Relaxed point defects in Sb2AsS2 (C2/m)

Each is one defect in a periodic cell, named by the atoms that it adds and removes. Nearby atoms may have rearranged, and its site needn't be the most stable one. Unless it was free, the lattice is the bulk crystal's, which may come from another functional.

One interstitial Ni atom (As10NiS20Sb20, charge +2, atomic moments summing to 1.7 μB), relaxed in HSE06:
51
Lattice="10.8852 0 -0.1349 5.4426 -9.8759 -0.0675 -5.3481 0 -11.3475" pbc="T T T"
S 9.44 -7.907 -10.735
S -1.449 -3.954 -10.579
S -1.447 -0.001 -10.598
S 4.044 -6.06 -10.5
S 4.046 -1.872 -10.545
Sb 7.042 -7.936 -10.354
Sb 7.03 -3.982 -10.419
Sb 1.64 -1.973 -10.256
Sb 1.64 -5.963 -10.226
Sb -3.846 -0.016 -10.232
Ni 4.269 -3.958 -9.678
S 7.314 -5.922 -8.565
S 2.169 -3.946 -8.569
S 7.318 -1.978 -8.569
S 7.294 -9.855 -8.501
S 1.834 -7.918 -8.417
Sb 9.666 -9.87 -7.784
Sb 9.659 -5.938 -7.812
Sb 4.209 -7.914 -7.726
Sb -1.23 -1.966 -7.676
Sb 4.695 -3.958 -7.168
As 9.401 -7.887 -5.982
As 9.385 -3.954 -6.038
As 12.427 -9.869 -5.756
As 3.984 -6.082 -5.757
As 3.988 -1.831 -5.753
As -1.493 -0.018 -5.845
As 6.983 -7.898 -5.688
As 1.562 -5.885 -5.612
As 7.001 -3.949 -5.558
As 1.573 -1.993 -5.602
Sb 12.1 -7.884 -3.976
Sb 6.66 -9.873 -3.895
Sb 6.648 -5.99 -3.828
Sb 1.297 -3.941 -3.777
Sb 6.656 -1.909 -3.833
S 9.046 -5.912 -3.181
S 9.045 -1.995 -3.189
S 3.592 -7.877 -3.051
S 3.644 -3.948 -3.034
S 3.59 -0.014 -3.039
Sb 9.256 -3.931 -1.546
Sb 14.754 -9.705 -1.408
Sb 9.298 -8.022 -1.354
Sb 3.889 -5.85 -1.168
Sb 3.882 -2.005 -1.172
S 12.373 -5.874 -0.971
S 6.934 -7.876 -0.933
S 6.93 -3.947 -0.939
S 6.942 -0.013 -0.92
S 1.479 -2.01 -0.836

One interstitial Ni atom (As10NiS20Sb20, charge +1, atomic moments summing to 0.9 μB), loosely relaxed in HSE06:
51
Lattice="10.8852 0 -0.1349 5.4426 -9.8759 -0.0675 -5.3481 0 -11.3475" pbc="T T T"
S 9.446 -7.874 -10.707
S 4.041 -5.94 -10.678
Sb 1.649 -6.045 -10.562
S -1.444 -4 -10.575
S 4.025 -2.01 -10.622
S -1.43 -0.007 -10.57
Sb 7.066 -7.961 -10.336
Sb 7.052 -4.062 -10.342
Sb 1.641 -1.959 -10.301
Sb -3.809 -0.218 -10.268
S 7.333 -9.857 -8.523
S 7.241 -5.941 -8.521
S 7.319 -2.017 -8.527
S 1.934 -7.924 -8.421
S 1.923 -3.806 -8.319
Sb 9.707 -9.857 -7.774
Ni 1.197 -5.873 -7.827
Sb 9.577 -5.916 -7.685
Sb 4.273 -7.902 -7.647
Sb 4.286 -3.906 -7.634
Sb -1.193 -1.972 -7.646
As 9.402 -7.911 -5.936
As 9.392 -3.914 -5.946
As 3.996 -1.916 -5.857
As 4.081 -5.912 -5.828
As -1.467 -0.027 -5.809
As 7.003 -0.001 -5.69
As 6.999 -7.884 -5.629
As 6.992 -3.934 -5.627
As 1.578 -1.93 -5.622
As 1.685 -5.905 -5.49
Sb 6.706 -9.869 -3.857
Sb 12.149 -7.94 -3.927
Sb 6.692 -1.946 -3.858
Sb 6.731 -5.916 -3.823
Sb 1.272 -3.869 -3.795
S 9.118 -5.927 -3.107
S 9.059 -1.963 -3.093
S 3.617 -7.949 -3.029
S 3.618 -3.906 -3.023
S 3.634 0.001 -3.023
Sb 14.771 -9.872 -1.383
Sb 9.397 -7.893 -1.31
Sb 9.365 -3.937 -1.278
Sb 3.865 -5.918 -1.157
Sb 3.916 -1.967 -1.23
S 6.973 -7.879 -0.986
S 12.358 -5.914 -0.999
S 6.963 -3.968 -0.94
S 1.507 -1.952 -0.857
S 6.941 -0.036 -0.899

One interstitial Ni atom (As10NiS20Sb20), relaxed in HSE06:
51
Lattice="10.8852 0 -0.1349 5.4426 -9.8759 -0.0675 -5.3481 0 -11.3475" pbc="T T T"
S 9.456 -7.846 -10.679
S 4.001 -9.872 -10.633
S 3.915 -5.962 -10.646
S 4.013 -2.053 -10.582
S -1.453 -4.042 -10.542
Sb -3.828 -0.208 -10.465
Sb 7.069 -8.012 -10.308
Sb 1.511 -6.14 -10.282
Sb 7.035 -4.127 -10.276
Sb 1.62 -2.058 -10.348
S 7.317 -2.038 -8.568
S 7.353 -9.825 -8.501
S 7.247 -5.943 -8.481
S 1.85 -7.88 -8.364
S 1.843 -3.735 -8.206
Ni 1.33 -5.791 -7.87
Sb 9.719 -9.818 -7.749
Sb 4.248 -7.87 -7.681
Sb 9.669 -5.878 -7.702
Sb -1.23 -1.965 -7.664
Sb 4.247 -3.881 -7.645
As 3.976 -9.874 -5.926
As 9.436 -7.857 -5.928
As 9.41 -3.896 -5.94
As 4.006 -1.9 -5.866
As 12.448 -9.873 -5.775
As 4.092 -5.894 -5.843
As 7.027 -7.873 -5.611
As 7.009 -3.938 -5.626
As 1.587 -1.898 -5.642
As 1.691 -5.887 -5.52
Sb 12.163 -7.929 -3.951
Sb 6.76 -9.87 -3.85
Sb 6.728 -1.942 -3.875
Sb 6.741 -5.913 -3.81
Sb 1.281 -3.851 -3.833
S 3.634 -7.988 -3.053
S 9.095 -5.917 -3.059
S 3.636 -3.882 -3.054
S 9.091 -1.955 -3.112
S 3.709 -0.049 -3.09
Sb 3.934 -1.956 -1.364
Sb 9.329 -0.007 -1.418
Sb 9.344 -7.891 -1.256
Sb 9.329 -3.966 -1.16
S 6.958 -8.094 -1.121
Sb 3.895 -5.916 -1.022
S 12.377 -5.922 -0.995
S 6.927 -3.862 -0.92
S 1.528 -1.989 -0.912
S 6.959 -0.025 -0.901

One interstitial Ni atom (As10NiS20Sb20, charge +4), relaxed in HSE06:
51
Lattice="10.8852 0 -0.1349 5.4426 -9.8759 -0.0675 -5.3481 0 -11.3475" pbc="T T T"
S 9.441 -7.897 -10.714
S 4.161 -5.937 -10.551
S -1.445 -3.984 -10.592
S 4.015 -1.956 -10.612
S -1.457 -0.068 -10.563
Sb 1.812 -5.938 -10.545
Sb 7.051 -7.912 -10.369
Sb 7.044 -4.1 -10.392
Sb 1.623 -1.819 -10.249
Sb -3.848 -0.264 -10.217
S 7.274 -5.953 -8.557
S 7.334 -9.849 -8.502
S 7.29 -2.029 -8.51
S 1.829 -8.021 -8.239
S 1.828 -3.791 -8.186
Ni 1.378 -5.911 -8.061
Sb 9.612 -5.95 -7.767
Sb 4.259 -0.024 -7.681
Sb 4.21 -7.945 -7.596
Sb 4.218 -3.907 -7.588
Sb -1.237 -1.964 -7.639
As 9.442 -7.907 -5.981
As 9.425 -3.945 -6.009
As 4.122 -5.922 -5.839
As 4.004 -1.917 -5.805
As -1.448 -0.057 -5.76
As 7.048 -7.848 -5.674
As 1.728 -5.902 -5.682
As 7.041 -3.938 -5.666
As 7.029 -0.045 -5.713
As 1.596 -1.858 -5.644
Sb 12.123 -7.907 -4.07
Sb 6.737 -9.804 -3.894
Sb 6.827 -5.896 -3.871
Sb 1.231 -3.868 -3.949
Sb 6.735 -1.957 -3.893
S 3.551 -7.927 -3.051
S 9.152 -5.91 -3.054
S 3.53 -3.96 -3.063
S 9.06 -9.809 -3.023
S 9.05 -2.029 -3.012
Sb 14.759 -9.859 -1.308
Sb 9.379 -7.909 -1.275
Sb 3.829 -5.945 -1.283
Sb 9.389 -3.921 -1.259
Sb 3.85 -2 -1.157
S 12.328 -5.936 -0.988
S 6.945 -7.76 -0.865
S 1.441 -1.96 -0.855
S 6.907 -0.04 -0.899
S 6.952 -4.046 -0.824

One interstitial Ni atom (As10NiS20Sb20, charge +3, atomic moments summing to 1.1 μB), relaxed in HSE06:
51
Lattice="10.8852 0 -0.1349 5.4426 -9.8759 -0.0675 -5.3481 0 -11.3475" pbc="T T T"
S 9.463 -7.91 -10.728
Sb 1.652 -5.974 -10.697
S 4.035 -5.945 -10.664
S -1.412 -3.964 -10.598
S 4.019 -1.993 -10.626
S -1.439 -0.022 -10.582
Sb 7.08 -7.942 -10.385
Sb 7.088 -4.051 -10.386
Sb 1.634 -1.883 -10.288
Sb -3.82 -0.224 -10.262
S 7.372 -5.936 -8.551
S 7.309 -9.864 -8.533
S 7.296 -2.007 -8.539
S 1.889 -7.997 -8.384
S 1.889 -3.769 -8.305
Ni 1.227 -5.893 -7.906
Sb 4.231 -0.013 -7.696
Sb 4.218 -7.932 -7.63
Sb 4.243 -3.907 -7.606
Sb -1.232 -1.96 -7.637
Sb 9.583 -5.932 -7.546
As 9.383 -7.973 -5.889
As 9.379 -3.877 -5.909
As 4.046 -5.926 -5.837
As 3.983 -1.923 -5.824
As -1.474 -0.04 -5.776
As 7.003 -0.011 -5.686
As 6.983 -7.882 -5.621
As 6.983 -3.931 -5.625
As 1.572 -1.919 -5.603
As 1.664 -5.903 -5.489
Sb 12.159 -7.944 -3.936
Sb 6.7 -1.943 -3.86
Sb 6.719 -9.858 -3.847
Sb 6.775 -5.904 -3.828
Sb 1.282 -3.862 -3.793
S 9.072 -9.85 -3.077
S 9.145 -5.921 -3.116
S 9.039 -1.986 -3.056
S 3.619 -7.932 -3.031
S 3.621 -3.93 -3.028
Sb 14.807 -9.863 -1.325
Sb 9.401 -7.902 -1.316
Sb 9.394 -3.937 -1.292
Sb 3.875 -5.933 -1.239
Sb 3.929 -1.988 -1.184
S 6.961 -7.843 -1.017
S 12.374 -5.921 -1.011
S 6.969 -3.999 -0.969
S 1.509 -1.982 -0.859
S 6.953 -0.002 -0.902
